Relaxed point defects in BaLiCuS2 (Fddd)

Each is one defect in a periodic cell, named by the atoms that it adds and removes. Nearby atoms may have rearranged, and its site needn't be the most stable one. Unless it was free, the lattice is the bulk crystal's, which may come from another functional.

S in place of one Li atom (Ba16Cu16Li15S33, charge +1), loosely relaxed in r2SCAN:
80
Lattice="-7.8383 7.8386 0 -11.7574 -3.9193 0 3.9191 0 12.7401" pbc="T T T"
Li -16.654 2.935 0.015
Li -6.835 4.861 0.012
S -3.132 1.673 0.997
S -10.782 -1.042 1.362
S -6.855 -0.965 1.356
S -10.774 2.898 1.372
S -6.797 2.872 1.368
S -14.646 2.981 1.391
S -10.713 6.643 1.364
S -6.869 6.847 1.371
S -14.613 -0.271 1.517
Ba -8.831 -2.934 3.153
Ba -8.782 0.958 3.152
Ba -0.948 0.96 3.192
Ba -12.705 4.909 3.155
Ba -8.836 4.867 3.186
Ba -4.993 0.951 3.325
Ba -4.972 4.973 3.324
Ba -12.64 1.084 3.364
S -10.787 -0.999 4.985
S -6.863 -0.996 4.986
S -2.962 -1.005 4.975
S -14.722 2.929 4.995
S -6.9 2.92 4.997
S -2.924 2.938 4.954
S -10.736 2.969 5.005
S -6.868 6.886 4.996
Cu -2.934 4.881 6.347
Li -8.825 -0.994 6.369
Cu -4.901 -1 6.367
Cu -6.883 0.95 6.372
Li -10.75 0.973 6.378
Li -2.936 0.969 6.35
Cu 0.985 0.972 6.372
Li -12.734 2.949 6.372
Cu -8.818 2.936 6.397
Li -4.909 2.934 6.36
Cu -0.991 2.938 6.357
Li -14.705 4.891 6.371
Cu -10.776 4.905 6.362
Li -6.882 4.904 6.387
Li -8.832 6.848 6.37
Cu -4.913 6.873 6.373
S -8.845 -2.963 7.735
S -12.74 0.956 7.731
S -8.797 0.977 7.747
S -4.918 0.952 7.719
S -0.953 0.994 7.709
S -12.724 4.898 7.741
S -4.884 4.912 7.722
S -8.84 4.888 7.762
Ba -6.847 -1.015 9.545
Ba -2.995 -1.014 9.51
Ba -14.704 2.903 9.528
Ba -10.733 2.928 9.514
Ba -6.878 2.923 9.532
Ba -2.952 2.936 9.474
Ba -10.79 -1.026 9.573
Ba -6.806 6.849 9.593
S -8.671 -3.043 11.242
S -1.148 0.968 11.151
S -4.934 0.927 11.331
S -8.814 0.976 11.305
S -8.755 4.886 11.349
S -4.872 4.855 11.332
S -12.689 0.896 11.38
S -12.712 4.882 11.352
Cu -10.733 1.227 12.586
Cu -1.048 2.727 12.618
Cu -6.85 -2.969 12.703
Li -8.901 -1.111 12.708
Cu -4.902 -1.026 12.725
Li -0.884 -0.876 12.714
Li -6.892 0.921 12.733
Cu -2.994 0.91 12.652
Cu -8.778 2.944 12.704
Li -4.875 2.886 12.721
Cu -6.799 4.817 12.709
Li -10.725 4.913 12.711
Cu -4.946 6.847 12.704

S in place of one Li atom (Ba16Cu16Li15S33, charge -1), loosely relaxed in r2SCAN:
80
Lattice="-7.8383 7.8386 0 -11.7574 -3.9193 0 3.9191 0 12.7401" pbc="T T T"
Li -10.866 0.926 0.027
Cu -14.719 0.996 0.042
Li -16.624 2.942 0.013
Li -8.857 2.933 0.018
Cu -4.877 2.997 0.046
Cu -10.769 4.886 0.049
Li -6.845 4.883 0.002
Li -14.634 4.959 0.03
Cu -8.82 -0.967 0.061
Cu -7.017 0.967 0.091
Cu -8.779 6.694 0.134
Cu -10.591 -2.912 0.175
S -10.795 -0.988 1.442
S -6.853 -0.953 1.426
S -10.82 2.909 1.399
S -6.901 2.947 1.429
S -14.665 2.975 1.4
S -6.807 6.841 1.447
S -3.038 3.083 1.531
S -10.689 6.729 1.527
Ba -4.893 0.993 3.12
Ba -0.99 0.961 3.143
Ba -8.836 -2.933 3.215
Ba -12.787 0.981 3.185
Ba -8.797 0.98 3.196
Ba -12.689 4.912 3.174
Ba -8.841 4.876 3.23
Ba -4.888 4.92 3.224
S -10.785 -0.987 5.004
S -6.837 -0.967 5.002
S -2.974 -0.982 5.032
S -14.723 2.947 4.999
S -6.869 2.912 5.01
S -2.923 2.926 5.025
S -10.763 2.959 4.99
S -6.867 6.876 5.022
Cu -14.708 0.981 6.332
Li -6.856 -2.924 6.386
Li -8.806 -0.973 6.376
Cu -4.905 -0.969 6.403
Li -1.005 -0.976 6.388
Li -10.771 0.997 6.353
Cu -6.839 0.966 6.381
Li -2.946 0.97 6.402
Cu 0.974 0.988 6.376
Cu -8.825 2.943 6.383
Li -4.903 2.915 6.375
Cu -0.981 2.909 6.36
Cu -16.666 2.966 6.374
Li -12.732 2.964 6.352
Cu -10.786 4.905 6.384
Li -6.875 4.882 6.372
S -12.766 0.987 7.697
S -4.884 4.902 7.718
S -8.83 -2.937 7.773
S -8.79 1.009 7.753
S -4.92 0.974 7.793
S -0.967 0.983 7.771
S -12.722 4.907 7.777
S -8.854 4.875 7.765
Ba -10.865 -0.881 9.404
Ba -6.82 6.784 9.419
Ba -14.648 2.854 9.468
Ba -2.975 2.984 9.529
Ba -6.824 -0.981 9.569
Ba -2.969 -0.953 9.611
Ba -6.905 2.922 9.608
Ba -10.74 2.97 9.605
S -12.73 1.006 11.345
S -1.361 1.134 11.338
S -8.342 -3.136 11.366
S -8.891 0.944 11.37
S -5 0.955 11.379
S -12.689 4.928 11.383
S -8.762 4.93 11.382
S -4.914 4.881 11.352
S 1.223 1.003 11.531
Li -9.087 -1.172 12.695
Li -0.708 -0.752 12.68
Cu -8.825 2.938 12.734

S in place of one Li atom (Ba16Cu16Li15S33, charge -3), loosely relaxed in r2SCAN:
80
Lattice="-7.8383 7.8386 0 -11.7574 -3.9193 0 3.9191 0 12.7401" pbc="T T T"
Cu -6.953 0.97 0.025
Cu -14.706 1.073 0.013
Cu -12.738 2.941 0.024
Li -8.868 2.908 0.035
Cu -4.893 2.902 0.009
Li -6.851 4.89 -0.001
Li -14.575 4.995 0.038
Li -4.559 -0.743 0.078
Cu -10.8 4.794 0.148
S -10.82 -1.086 1.335
S -6.87 6.893 1.308
S -6.899 -0.913 1.421
S -10.818 2.748 1.417
S -6.893 2.936 1.411
S -14.703 3.036 1.422
S -3.106 3.27 1.54
S -10.943 6.256 1.905
Ba -1.178 0.842 2.809
Ba -4.848 0.94 3.046
Ba -8.972 -2.912 3.145
Ba -12.786 0.91 3.158
Ba -8.801 0.96 3.159
Ba -4.943 4.954 3.222
Ba -8.864 4.824 3.282
Ba -12.876 4.804 3.388
S -10.809 -0.954 4.906
S -6.928 6.882 4.929
S -6.872 -0.949 5.003
S -10.768 2.93 5.022
S -6.865 2.919 5.01
S -2.915 2.933 4.979
S -2.944 -0.95 5.121
S -14.775 2.858 5.07
Cu -10.836 -2.894 6.286
Cu -12.713 -1.002 6.344
Li -8.867 -0.959 6.349
Li -4.882 2.979 6.34
Li -6.921 -2.936 6.384
Cu -4.91 -0.903 6.373
Li -0.963 -0.931 6.422
Li -10.761 0.956 6.368
Cu -6.828 1.007 6.364
Li -2.875 1.022 6.382
Li -12.736 2.903 6.389
Cu -8.818 2.96 6.413
Cu -2.912 4.826 6.396
Cu -10.743 4.888 6.392
Li -6.878 4.934 6.393
Cu -5.016 6.899 6.356
S -8.918 -2.922 7.645
S -4.851 1.073 7.724
S -12.73 4.919 7.703
S -12.688 0.937 7.753
S -8.793 1.01 7.753
S -0.916 1.027 7.783
S -8.814 4.905 7.796
S -4.913 4.948 7.754
Ba -6.706 -0.797 9.387
Ba -14.633 2.921 9.438
Ba -2.949 3.011 9.514
Ba -2.907 -0.951 9.558
Ba -10.731 2.938 9.588
Ba -6.889 3.034 9.618
Ba -10.762 -1.083 9.758
Ba -6.717 7.05 9.868
S -8.177 -2.794 10.798
S -1.35 1.12 11.2
S -12.73 1.013 11.346
S -4.992 0.989 11.348
S -12.529 4.937 11.325
S -8.901 1.01 11.353
S -8.719 4.938 11.394
S -4.93 4.907 11.412
Cu -6.75 -2.925 12.576
Li -9.028 -1.312 12.639
Cu -4.898 -0.984 12.716
S 1.37 0.601 12.684
Li -6.953 0.867 12.716
Li -12.697 2.994 12.706
Cu -4.863 6.836 12.713

S in place of one Li atom (Ba16Cu16Li15S33, charge -2, atomic moments summing to 0.6 μB), loosely relaxed in r2SCAN:
80
Lattice="-7.8383 7.8386 0 -11.7574 -3.9193 0 3.9191 0 12.7401" pbc="T T T"
Li -4.676 -0.762 0.028
Cu -14.718 1.031 0.017
Cu -6.925 0.986 0.023
Li -8.858 2.899 0.046
Cu -4.861 2.876 0.011
Cu -12.746 2.95 0.02
Li -6.804 4.84 -0.001
Li -14.61 4.979 0.032
Cu -8.658 6.626 0.016
Cu -10.817 4.818 0.156
S -10.821 -1.054 1.336
S -6.825 6.888 1.315
S -6.907 -0.921 1.409
S -10.822 2.815 1.43
S -6.886 2.928 1.423
S -14.698 3.007 1.41
S -3.089 3.173 1.511
S -10.996 6.447 1.804
Ba -1.12 0.873 2.878
Ba -8.934 -2.919 3.156
Ba -12.808 0.916 3.165
Ba -8.815 0.971 3.164
Ba -4.923 0.972 3.165
Ba -4.929 4.937 3.214
Ba -8.883 4.833 3.277
Ba -12.857 4.802 3.351
S -10.817 -0.962 4.915
S -6.918 6.876 4.929
S -6.872 -0.952 4.997
S -14.763 2.884 5.033
S -10.777 2.941 5.013
S -6.888 2.938 5.009
S -2.928 2.945 4.987
S -2.953 -0.967 5.093
Cu -10.827 -2.91 6.294
Li -8.864 -0.965 6.347
Li -6.912 -2.935 6.374
Cu -12.726 -0.994 6.352
Cu -4.912 -0.92 6.379
Li -0.971 -0.941 6.413
Li -10.778 0.967 6.363
Cu -6.846 1.008 6.362
Li -2.893 1.014 6.379
Li -12.746 2.921 6.383
Cu -8.832 2.965 6.412
Li -4.898 2.986 6.357
Cu -10.752 4.891 6.399
Li -6.881 4.937 6.397
Cu -2.935 4.859 6.39
Cu -4.99 6.89 6.351
S -8.898 -2.93 7.667
S -4.872 1.057 7.73
S -12.738 4.924 7.72
S -12.719 0.962 7.753
S -8.803 1.007 7.755
S -0.929 1.022 7.778
S -8.823 4.908 7.803
S -4.909 4.952 7.77
Ba -6.708 -0.811 9.399
Ba -14.651 2.953 9.461
Ba -2.936 2.986 9.519
Ba -10.792 -1.014 9.64
Ba -2.903 -0.94 9.566
Ba -10.73 2.954 9.577
Ba -6.904 3.01 9.598
Ba -6.725 7.005 9.806
S -8.334 -2.726 10.895
S -1.253 1.105 11.244
S -12.722 1.003 11.333
S -4.967 0.986 11.347
S -12.581 4.937 11.31
S -8.893 1.025 11.362
S -4.924 4.844 11.392
S -8.74 4.948 11.396
Cu -6.743 -2.892 12.575
S 1.623 0.438 12.646
Li -9.018 -1.19 12.698
Cu -4.896 -0.97 12.719
Li -6.938 0.908 12.72
Li -12.688 2.98 12.694

S in place of one Ba atom (Ba15Cu16Li16S33, charge -2), relaxed in r2SCAN:
80
Lattice="-7.8383 7.8386 0 -11.7574 -3.9193 0 3.9191 0 12.7401" pbc="T T T"
Li -2.892 0.992 0.043
Li -8.814 2.928 0.049
Li -16.658 2.985 0.003
Cu -4.874 2.99 0.029
Li -14.731 4.94 0.033
Cu -10.797 4.899 0.036
S -10.819 -0.904 1.196
S -6.761 -0.821 1.172
S -14.597 2.856 1.214
S -6.94 6.813 1.199
S -2.927 -0.991 1.398
S -10.813 2.937 1.382
S -6.827 2.963 1.402
S -2.92 2.98 1.379
Ba -4.794 1.132 3.148
S -8.556 -2.911 3.201
Ba -8.766 0.354 3.152
Ba -12.76 0.942 3.204
Ba -0.243 0.946 3.194
Ba -8.956 4.783 3.207
Ba -13.242 4.93 3.178
Ba -4.923 5.547 3.215
S -2.967 -1.035 4.966
S -10.797 2.909 4.999
S -6.902 2.922 4.969
S -2.904 2.946 4.982
S -10.854 -0.94 5.161
S -6.742 -0.884 5.168
S -14.618 2.805 5.172
S -6.919 6.766 5.2
Li -2.912 0.966 6.307
Cu -8.845 2.92 6.346
Li -4.891 2.952 6.307
Li -14.73 4.865 6.342
Cu -10.793 4.864 6.338
Li -8.812 -1.032 6.359
Cu -4.797 -0.996 6.415
Li -10.779 1.01 6.427
Cu 0.98 0.959 6.407
Cu -6.856 1.074 6.392
Li -12.684 2.911 6.447
Cu -1.033 2.95 6.422
Li -6.896 4.808 6.426
Cu -2.891 4.807 6.44
Li -8.897 6.808 6.41
Cu -4.876 6.804 6.418
S -4.902 0.966 7.744
S -8.828 -2.979 7.773
S -8.791 0.977 7.779
S -1.006 0.968 7.787
S -8.881 4.837 7.802
S -4.878 4.845 7.797
S -12.722 4.894 7.799
S -12.731 0.961 7.86
Ba -10.78 -0.996 9.519
Ba -6.822 -0.983 9.533
Ba -6.876 2.941 9.547
Ba -6.831 6.853 9.512
Ba -2.945 -0.964 9.601
Ba -14.737 2.933 9.584
Ba -10.763 2.938 9.589
Ba -2.907 2.927 9.561
S -8.823 -2.959 11.313
S -12.73 0.978 11.337
S -8.849 1.013 11.283
S -4.862 1.017 11.306
S -0.915 1.041 11.305
S -12.75 4.933 11.332
S -8.794 4.91 11.325
S -4.949 4.878 11.322
Cu -6.858 -2.924 12.699
Li -8.85 -0.966 12.682
Cu -4.882 -0.943 12.695
Li -0.883 -0.939 12.679
Cu -10.778 0.919 12.698
Li -6.864 1.034 12.677
Cu -2.834 1.127 12.69
Cu -8.748 2.95 12.691
Li -2.951 4.843 12.699
Cu -4.987 6.792 12.713

S in place of one Ba atom (Ba15Cu16Li16S33, charge -4), loosely relaxed in r2SCAN:
80
Lattice="-7.8383 7.8386 0 -11.7574 -3.9193 0 3.9191 0 12.7401" pbc="T T T"
Li -16.657 2.98 0.046
Cu -4.865 2.987 0.048
Li -14.74 4.908 0.046
Li -2.892 0.966 0.052
Li -8.81 2.9 0.055
Cu -10.823 4.87 0.05
S -6.753 -0.821 1.129
S -7.008 6.772 1.15
S -10.856 -0.901 1.158
S -14.537 2.803 1.191
S -2.962 -1.019 1.398
S -10.79 2.9 1.38
S -2.899 2.941 1.373
S -6.819 2.957 1.397
S -8.729 -2.935 3.184
Ba -8.765 0.181 3.158
Ba -12.763 0.941 3.184
Ba -0.146 0.945 3.191
Ba -4.805 1.138 3.175
Ba -8.99 4.767 3.193
Ba -13.431 4.946 3.173
Ba -4.938 5.709 3.207
S -2.923 -1.009 4.969
S -10.801 2.92 5.012
S -6.879 2.98 4.967
S -2.906 2.96 4.985
S -10.894 -0.897 5.206
S -6.662 -0.807 5.188
S -14.59 2.807 5.199
S -6.931 6.776 5.256
Li -6.879 -2.93 6.319
Li -8.786 -1.012 6.319
Li -2.903 0.981 6.309
Cu -8.833 2.923 6.321
Li -4.881 2.975 6.315
Cu -10.796 4.88 6.327
Li -10.783 1.033 6.446
Cu 0.983 0.985 6.417
Cu -6.861 1.145 6.408
Li -6.89 4.816 6.441
Li -8.906 6.819 6.432
Cu -4.877 6.85 6.418
Cu -4.73 -1.003 6.45
Li -12.677 2.923 6.466
Cu -1.065 2.973 6.459
Cu -2.884 4.801 6.453
S -8.805 -2.943 7.772
S -8.794 0.996 7.775
S -4.856 1.012 7.784
S -1.001 0.983 7.801
S -8.879 4.846 7.815
S -12.705 4.9 7.821
S -4.864 4.872 7.804
S -12.725 0.99 7.9
Ba -10.78 -0.984 9.524
Ba -6.806 -0.965 9.507
Ba -6.867 2.919 9.537
Ba -6.832 6.848 9.509
Ba -2.951 -0.955 9.607
Ba -14.73 2.929 9.599
Ba -10.75 2.93 9.609
Ba -2.904 2.927 9.568
S -8.812 0.969 11.238
S -8.831 -2.985 11.296
S -12.724 0.967 11.339
S -4.854 0.993 11.313
S -0.892 1.029 11.287
S -4.961 4.829 11.294
S -12.753 4.907 11.332
S -8.79 4.896 11.305
Li -8.864 -0.984 12.649
Cu -6.87 -2.933 12.697
Cu -4.905 -0.984 12.7
Li -0.884 -0.953 12.662
Cu -10.77 0.876 12.684
Li -6.86 1.025 12.657
Cu -2.819 1.147 12.67
Cu -8.705 2.937 12.659
Li -2.964 4.819 12.685
Cu -5.058 6.754 12.678

S in place of one Ba atom (Ba15Cu16Li16S33, charge -3, atomic moments summing to 0.7 μB), relaxed in r2SCAN:
80
Lattice="-7.8383 7.8386 0 -11.7574 -3.9193 0 3.9191 0 12.7401" pbc="T T T"
Li -2.898 0.978 0.044
Li -8.815 2.91 0.047
Li -16.655 2.961 0.017
Cu -4.873 2.984 0.04
Li -14.714 4.913 0.018
Cu -10.813 4.883 0.042
S -10.836 -0.911 1.207
S -6.772 -0.853 1.183
S -14.58 2.845 1.226
S -6.967 6.788 1.195
S -2.946 -1.005 1.399
S -10.802 2.919 1.385
S -6.826 2.95 1.4
S -2.914 2.958 1.38
S -8.708 -2.932 3.183
Ba -8.756 0.36 3.166
Ba -0.298 0.937 3.188
Ba -12.768 0.96 3.187
Ba -4.807 1.122 3.174
Ba -8.986 4.774 3.196
Ba -13.271 4.942 3.18
Ba -4.924 5.532 3.201
S -2.94 -1.012 4.968
S -10.796 2.919 5.002
S -6.882 2.952 4.966
S -2.904 2.96 4.982
S -10.862 -0.922 5.163
S -6.713 -0.857 5.153
S -14.616 2.838 5.158
S -6.917 6.778 5.192
Li -8.793 -1 6.35
Li -2.908 0.978 6.316
Cu -8.833 2.919 6.332
Li -4.884 2.963 6.321
Cu -10.796 4.878 6.334
Cu -10.758 -2.949 6.388
Li -6.861 -2.938 6.352
Cu -4.772 -1.001 6.433
Li -10.783 1.018 6.431
Cu -6.857 1.1 6.398
Cu -16.638 2.932 6.396
Li -12.688 2.923 6.447
Cu -1.043 2.968 6.433
Li -6.887 4.823 6.424
Cu -2.89 4.824 6.428
Li -8.889 6.82 6.413
S -8.812 -2.952 7.771
S -8.796 0.992 7.779
S -4.868 0.998 7.776
S -0.988 0.981 7.785
S -12.708 4.898 7.816
S -8.868 4.851 7.802
S -4.869 4.877 7.792
S -12.731 0.982 7.873
Ba -10.786 -0.985 9.532
Ba -6.805 -0.968 9.525
Ba -6.873 2.924 9.538
Ba -6.826 6.851 9.52
Ba -2.955 -0.962 9.588
Ba -14.731 2.927 9.591
Ba -10.748 2.936 9.591
Ba -2.906 2.927 9.558
S -8.82 -2.974 11.311
S -12.725 0.965 11.336
S -8.822 0.981 11.264
S -4.858 0.989 11.323
S -0.912 1.025 11.297
S -4.95 4.847 11.304
S -12.749 4.911 11.338
S -8.79 4.902 11.311
Cu -6.851 -2.933 12.723
Li -8.853 -0.977 12.672
Cu -4.899 -0.985 12.721
Li -0.897 -0.951 12.679
Cu -10.773 0.907 12.701
Li -6.864 1.021 12.676
Cu -2.833 1.112 12.694
Cu -8.734 2.944 12.679
Li -2.961 4.832 12.694
Cu -5.016 6.771 12.698

S in place of one Cu atom (Ba16Cu15Li16S33, charge +1), loosely relaxed in r2SCAN:
80
Lattice="-7.8383 7.8386 0 -11.7574 -3.9193 0 3.9191 0 12.7401" pbc="T T T"
Li -12.58 -1.007 0.006
Cu -8.827 -1.03 0.026
Cu -6.875 0.94 0.002
Li -10.729 1.012 0.022
Cu -12.708 2.941 0.02
Li -8.793 2.955 0.036
Li -16.786 3.083 0.036
Cu -10.815 4.872 0.022
Li -6.789 4.825 0.061
Cu -8.861 6.397 0.339
S -2.883 2.926 1.317
S -6.845 -0.987 1.38
S -2.999 -1.035 1.443
S -6.779 2.847 1.375
S -14.673 2.925 1.359
S -10.772 2.979 1.412
S -10.634 -0.832 1.492
S -6.811 6.587 1.666
Ba -0.88 0.96 3.041
Ba -8.852 -2.941 3.191
Ba -12.706 0.975 3.161
Ba -8.733 0.991 3.191
Ba -4.873 0.971 3.175
Ba -4.778 4.846 3.204
Ba -12.707 4.878 3.197
Ba -8.836 4.853 3.338
S -10.807 -0.971 5.006
S -2.947 -0.987 4.996
S -6.818 -0.941 4.976
S -14.704 2.938 4.969
S -6.848 2.939 5.014
S -10.762 2.952 5.022
S -2.897 2.96 4.972
S -6.834 6.896 5.074
Li -6.837 -2.918 6.349
Li -8.81 -0.962 6.339
Cu -14.7 0.991 6.349
Li -2.909 1.003 6.344
Cu -10.803 -2.908 6.361
Cu -4.875 -0.95 6.363
Li -0.994 -0.96 6.374
Cu -12.745 -0.936 6.357
Li -10.782 1.007 6.379
Cu -6.836 0.978 6.37
Cu -16.605 2.939 6.351
Cu -8.798 2.94 6.389
Li -12.753 2.956 6.377
Li -4.866 2.955 6.373
Cu -10.791 4.906 6.383
Li -6.824 4.906 6.395
S -8.826 -2.936 7.654
S -8.779 1.005 7.743
S -4.88 0.991 7.736
S -0.965 1.026 7.75
S -12.717 4.938 7.737
S -8.839 4.886 7.743
S -12.788 1.014 7.752
S -4.851 4.922 7.774
Ba -6.861 6.847 9.426
Ba -6.767 -0.919 9.491
Ba -10.897 -0.842 9.458
Ba -2.96 -0.946 9.564
Ba -6.89 2.949 9.568
Ba -10.765 3.004 9.594
Ba -2.924 2.969 9.575
Ba -14.741 3.026 9.677
S -8.991 -2.701 10.82
S -8.744 4.903 11.342
S -12.608 4.998 11.295
S -12.718 1.02 11.392
S -8.801 1.038 11.377
S -4.861 1.001 11.364
S -0.986 1.008 11.357
S -4.895 4.897 11.36
S -7.96 -3.423 12.489
Li -0.976 -0.964 12.725
Li 1.088 0.925 12.671
Cu -10.771 0.999 12.723
Cu -0.909 2.925 12.716
Li -10.731 4.897 12.721

Li in place of one S atom (Ba16Cu16Li17S31, charge +1), loosely relaxed in r2SCAN:
80
Lattice="-7.8383 7.8386 0 -11.7574 -3.9193 0 3.9191 0 12.7401" pbc="T T T"
Cu -6.845 0.982 0.009
Cu -12.727 2.935 0.004
Li -8.811 2.919 0.005
Cu -10.799 4.844 0.012
Cu -10.758 -2.709 0.158
Cu -9.042 -1.003 0.167
S -2.946 -1.027 1.365
S -6.942 -0.946 1.377
S -14.686 2.925 1.365
S -10.795 2.861 1.406
S -6.8 2.961 1.37
S -2.876 2.952 1.39
S -6.89 6.946 1.383
Li -10.701 -1.043 2.08
Ba -8.678 -3.101 3.246
Ba -1.114 0.816 3.234
Ba -4.91 0.968 3.171
Ba -8.646 1.127 3.237
Ba -12.675 4.931 3.179
Ba -8.847 4.906 3.174
Ba -4.906 4.87 3.178
Ba -12.914 1.13 3.269
S -10.786 -0.98 4.543
S -6.81 -0.972 4.968
S -2.974 -1.012 5.008
S -14.71 2.921 5.03
S -6.854 2.945 5.017
S -2.935 2.943 4.978
S -10.756 2.979 4.974
S -6.836 6.854 4.981
Li -8.814 -0.982 6.275
Li -10.771 0.97 6.274
Cu 0.952 0.973 6.306
Cu -0.998 2.908 6.331
Li -6.843 -2.921 6.395
Cu -4.912 -0.979 6.409
Cu -6.828 0.961 6.388
Li -2.956 0.972 6.385
Li -12.714 2.949 6.391
Li -4.887 2.938 6.396
Cu -8.825 2.962 6.398
Cu -10.774 4.889 6.394
Li -6.849 4.905 6.4
Cu -2.945 4.878 6.396
Li -8.816 6.84 6.381
Cu -4.908 6.844 6.413
S -8.876 -2.911 7.685
S -12.704 0.923 7.686
S -8.821 0.963 7.68
S -0.927 1.018 7.697
S -4.906 0.97 7.782
S -12.72 4.905 7.773
S -8.828 4.896 7.776
S -4.867 4.912 7.781
Ba -10.789 -0.976 9.535
Ba -6.831 -0.977 9.597
Ba -2.977 -0.982 9.589
Ba -14.724 2.943 9.56
Ba -10.744 2.931 9.557
Ba -6.883 2.93 9.563
Ba -2.914 2.942 9.581
Ba -6.823 6.851 9.58
S -8.776 -2.977 11.347
S -12.722 0.982 11.346
S -8.839 0.992 11.344
S -4.86 0.945 11.376
S -0.986 1.003 11.354
S -12.771 4.921 11.355
S -8.815 4.877 11.372
S -4.93 4.903 11.38
Li -8.828 -1.002 12.654
Li -1.01 -0.982 12.731
Cu -10.784 0.969 12.739
Li -6.843 0.98 12.665
Li 1 0.971 12.729
Li -12.762 2.976 12.729
Cu -0.931 2.954 12.72
Li -10.816 4.919 12.735
Li -2.94 4.936 12.731
Cu -4.884 6.864 12.737

Li in place of one S atom (Ba16Cu16Li17S31, charge +3), loosely relaxed in r2SCAN:
80
Lattice="-7.8383 7.8386 0 -11.7574 -3.9193 0 3.9191 0 12.7401" pbc="T T T"
Li -5.005 -0.956 0.004
Cu -14.714 1.018 0.035
Li -3.025 0.994 0.05
Cu -12.767 2.964 0.031
Cu -4.841 3.035 0.004
Cu -10.865 4.857 0.02
Li -6.877 5.025 0.009
Li -8.829 3.037 0.065
Li -8.972 -2.777 0.965
S -2.992 -1 1.413
S -10.815 2.895 1.438
S -14.726 2.977 1.404
S -6.819 3.015 1.415
S -2.887 2.977 1.424
S -7.174 -1.114 1.503
S -18.474 3.277 1.49
Ba -4.945 1.012 3.23
Ba -12.718 4.912 3.225
Ba -8.886 4.914 3.246
Ba -4.89 4.914 3.22
Ba -1.069 0.923 3.3
Ba -12.874 1.091 3.301
Ba -8.745 1.096 3.315
Ba -8.73 -3.045 3.805
S -10.833 -0.949 4.803
S -2.986 -0.982 5.008
S -6.897 2.947 5.003
S -10.778 2.99 4.998
S -2.964 2.96 4.983
S -6.808 -0.924 5.051
S -14.681 2.893 5.112
S -6.887 6.84 5.051
Cu -12.744 -0.966 6.319
Li -10.795 0.998 6.34
Cu -4.888 -0.966 6.427
Li -1.018 -0.984 6.394
Li -8.841 -0.906 6.379
Cu -6.872 1.028 6.412
Li -2.978 1.008 6.374
Cu 0.883 1.028 6.368
Li -4.923 2.941 6.374
Li -12.697 2.954 6.426
Cu -8.848 2.96 6.391
Cu -2.944 4.839 6.409
Cu -10.802 4.913 6.383
Li -6.893 4.878 6.404
Li -6.796 -2.907 6.457
Cu -4.937 6.783 6.459
S -8.882 -2.923 7.66
S -12.738 0.95 7.735
S -0.987 1.033 7.728
S -8.84 1.012 7.757
S -4.931 0.99 7.775
S -12.708 4.918 7.82
S -8.862 4.893 7.766
S -4.904 4.884 7.777
Ba -2.931 -0.94 9.42
Ba -14.753 2.899 9.401
Ba -10.85 -0.958 9.499
Ba -6.862 -0.938 9.495
Ba -10.748 2.944 9.537
Ba -6.915 2.982 9.511
Ba -2.919 2.977 9.52
Ba -6.887 6.863 9.501
S -8.922 -2.924 11.286
S -12.729 0.996 11.336
S -4.912 1.099 11.332
S -8.822 4.899 11.348
S -5.004 -2.821 11.415
S -8.825 0.99 11.404
S -1.018 1.012 11.372
S -4.934 4.943 11.383
Cu -7.086 -3.401 12.385
Cu -4.425 -0.738 12.41
Li -9.041 -0.984 12.575
Li -6.858 1.202 12.602
Cu -2.911 1.319 12.604
Cu -5.22 6.849 12.588
Li -12.682 2.861 12.683
Li -10.685 4.857 12.694

Li in place of one S atom (Ba16Cu16Li17S31, charge +2, atomic moments summing to 0.3 μB), relaxed in r2SCAN:
80
Lattice="-7.8383 7.8386 0 -11.7574 -3.9193 0 3.9191 0 12.7401" pbc="T T T"
Li -5.018 -0.953 0.001
Cu -14.695 1.001 0.028
Li -3.03 1.007 0.032
Cu -12.755 2.94 0.023
Li -8.836 3.033 0.045
Cu -10.887 4.858 0.009
Li -6.884 5.046 0.009
Li -16.604 2.966 0.059
Li -14.711 4.865 0.065
Li -9.704 -2.08 0.92
S -3.004 -0.989 1.412
S -10.798 2.926 1.419
S -6.838 3.03 1.414
S -2.93 2.962 1.41
S -7.092 -1.026 1.478
S -14.668 2.925 1.451
S -6.777 7.127 1.485
Ba -12.808 1.03 3.239
Ba -4.946 0.998 3.217
Ba -12.695 4.887 3.216
Ba -8.864 4.915 3.228
Ba -4.86 4.886 3.213
Ba -1.035 0.956 3.261
Ba -8.774 1.063 3.27
Ba -8.688 -3.079 3.638
S -10.791 -0.987 4.863
S -6.807 -0.955 5.031
S -2.968 -0.989 5.001
S -6.887 2.928 4.996
S -2.936 2.947 4.985
S -10.762 2.973 4.998
S -6.856 6.837 5.026
S -14.667 2.886 5.091
Cu -12.724 -0.981 6.335
Li -6.802 -2.924 6.44
Cu -4.886 -0.978 6.41
Li -8.82 -0.945 6.38
Li -10.773 0.979 6.352
Cu -6.864 1.001 6.401
Li -2.957 0.994 6.37
Cu 0.936 1.014 6.354
Li -12.687 2.94 6.414
Cu -8.83 2.941 6.394
Li -4.911 2.925 6.37
Cu -2.926 4.836 6.398
Cu -10.791 4.906 6.379
Li -6.875 4.87 6.388
Cu -4.917 6.799 6.429
Li -8.829 6.851 6.375
S -8.856 -2.942 7.697
S -12.725 0.946 7.743
S -0.962 1.014 7.729
S -8.822 0.997 7.764
S -4.92 0.973 7.766
S -12.702 4.908 7.819
S -8.847 4.886 7.759
S -4.892 4.879 7.762
Ba -2.923 -0.947 9.414
Ba -14.748 2.894 9.394
Ba -10.828 -0.948 9.538
Ba -6.852 -0.947 9.536
Ba -6.918 2.961 9.545
Ba -2.909 2.974 9.531
Ba -6.882 6.856 9.499
Ba -10.749 2.941 9.579
S -8.958 -2.931 11.272
S -4.905 1.13 11.305
S -8.819 0.98 11.399
S -1.025 1.023 11.352
S -12.733 1.05 11.367
S -8.875 4.898 11.373
S -4.945 4.942 11.359
S -5.03 -2.803 11.476
Cu -7.15 -3.498 12.352
Cu -4.363 -0.695 12.367
Cu -5.247 6.816 12.602
Li -8.89 -1.002 12.697
Li -6.838 1.05 12.711
Cu -2.88 1.299 12.656
Cu -0.94 3.05 12.732
